Relaxed structures: P63/mmc Zr(0001) on R-3c Zr3O(0001)

3 cells of Zr(0001) on 1 of Zr3O(0001), with [1-100] along [1-210]; the film is strained by +0.7% and +0.7% in the plane and −0.4% along its normal. The learned potential PET-MAD placed the film on the substrate, for up to three pairs of terminations. DFT then relaxed up to 6 Å on each side of the interface, with the rest of the substrate held and the rest of the film rigid, and the same atoms of each slab alone.

The interface (5 O and 30 Zr atoms), relaxed in r2SCAN+rVV10:
35
Lattice="5.6436 0 0 -2.8218 4.8875 0 0 0 38.4" pbc="T T F"
O 2.824 1.626 7.217
Zr 3.704 0.042 8.222
Zr 1.01 1.647 8.227
Zr 3.751 3.182 8.229
O 0.004 3.254 9.5
Zr -0.888 1.625 10.746
Zr -0.966 4.83 10.749
Zr 1.851 3.298 10.753
O 0 0 12.032
Zr 3.785 0.039 13.327
Zr 0.963 1.591 13.327
Zr 3.718 3.258 13.327
O 2.823 1.631 14.622
Zr 1.933 0.001 15.903
Zr -0.957 1.675 15.902
Zr 1.861 3.229 15.903
O 0.006 3.262 17.197
Zr 0.935 1.645 18.499
Zr -1.861 3.266 18.497
Zr 0.943 4.877 18.501
Zr 1.893 0.027 21.054
Zr -0.929 1.647 21.053
Zr 1.895 3.275 21.059
Zr 3.772 0.012 23.604
Zr 0.953 1.638 23.607
Zr -1.869 3.276 23.604
Zr 1.9 0.028 26.147
Zr -0.922 1.658 26.147
Zr 1.9 3.287 26.147
Zr 3.778 0.028 28.746
Zr 0.956 1.658 28.746
Zr -1.865 3.287 28.746
Zr 1.896 0.024 31.165
Zr -0.926 1.653 31.165
Zr 1.896 3.282 31.165

The slab of R-3c Zr3O(0001) alone (5 O and 15 Zr atoms), relaxed in r2SCAN+rVV10:
20
Lattice="5.6436 0 0 -2.8218 4.8875 0 0 0 25.6" pbc="T T F"
O 2.824 1.626 7.184
Zr 3.704 0.042 8.189
Zr 1.01 1.647 8.194
Zr 3.751 3.182 8.196
O 0.004 3.254 9.467
Zr -0.888 1.625 10.713
Zr 1.851 3.298 10.72
Zr -0.966 4.83 10.716
O 0 0 11.999
Zr 3.785 0.039 13.294
Zr 0.963 1.591 13.294
Zr 3.718 3.258 13.294
O 2.822 1.63 14.605
Zr 1.934 0.014 15.91
Zr 4.67 1.67 15.909
Zr 1.866 3.21 15.917
O -0.001 3.26 17.147
Zr 0.915 1.638 18.412
Zr -1.858 3.272 18.407
Zr 0.938 4.874 18.41

The strained slab of P63/mmc Zr(0001) alone (15 Zr atoms), relaxed in r2SCAN+rVV10:
15
Lattice="5.6436 0 0 -2.8218 4.8875 0 0 0 23.04" pbc="T T F"
Zr 1.918 0.042 6.513
Zr -0.904 1.671 6.513
Zr 1.918 3.3 6.513
Zr 3.802 0.043 8.91
Zr 0.98 1.672 8.91
Zr -1.841 3.301 8.91
Zr 1.923 0.05 11.517
Zr -0.898 1.679 11.517
Zr 1.923 3.308 11.517
Zr 3.802 0.05 14.115
Zr 0.98 1.679 14.115
Zr -1.842 3.308 14.115
Zr 1.92 0.045 16.534
Zr -0.902 1.674 16.534
Zr 1.92 3.304 16.534

The interface (5 O and 30 Zr atoms), relaxed in r2SCAN+rVV10:
35
Lattice="5.6436 0 0 -2.8218 4.8875 0 0 0 36" pbc="T T F"
Zr 0.948 1.639 6.51
Zr -1.857 3.268 6.505
Zr 0.932 4.859 6.503
O 0.003 3.255 7.8
Zr -0.89 1.628 9.033
Zr 1.849 3.297 9.045
Zr -0.962 4.829 9.044
O 5.641 0.003 10.323
Zr 3.785 0.039 11.622
Zr 0.963 1.591 11.622
Zr 3.718 3.258 11.622
O 2.823 1.631 12.918
Zr 1.931 0.005 14.21
Zr -0.964 1.673 14.208
Zr 1.861 3.22 14.211
O 0.003 3.262 15.498
Zr 0.898 1.628 16.778
Zr -1.862 3.305 16.776
Zr 0.972 4.856 16.777
O 0.005 0.006 18.08
Zr 1.872 0.012 19.384
Zr -0.931 1.621 19.384
Zr 1.895 3.28 19.387
Zr 3.762 0.001 21.928
Zr 0.947 1.634 21.924
Zr -1.871 3.26 21.926
Zr 1.891 0.014 24.48
Zr -0.931 1.643 24.48
Zr 1.891 3.272 24.48
Zr 3.769 0.014 27.078
Zr 0.947 1.643 27.078
Zr -1.874 3.272 27.078
Zr 1.887 0.009 29.497
Zr -0.934 1.639 29.497
Zr 1.887 3.268 29.497

The slab of R-3c Zr3O(0001) alone (5 O and 15 Zr atoms), relaxed in r2SCAN+rVV10:
20
Lattice="5.6436 0 0 -2.8218 4.8875 0 0 0 25.6" pbc="T T F"
Zr 0.948 1.639 7.194
Zr -1.857 3.268 7.189
Zr 0.932 4.859 7.187
O 0.003 3.255 8.484
Zr -0.89 1.628 9.717
Zr 1.849 3.297 9.73
Zr -0.962 4.829 9.728
O 5.641 0.003 11.007
Zr 3.785 0.039 12.306
Zr 0.963 1.591 12.306
Zr 3.718 3.258 12.306
O 2.821 1.63 13.611
Zr 1.917 0.005 14.913
Zr 4.679 1.665 14.913
Zr 1.864 3.228 14.914
O -0.003 3.262 16.154
Zr 0.868 1.597 17.44
Zr -1.881 3.336 17.443
Zr 1.011 4.847 17.445
O 0.004 0.004 18.447
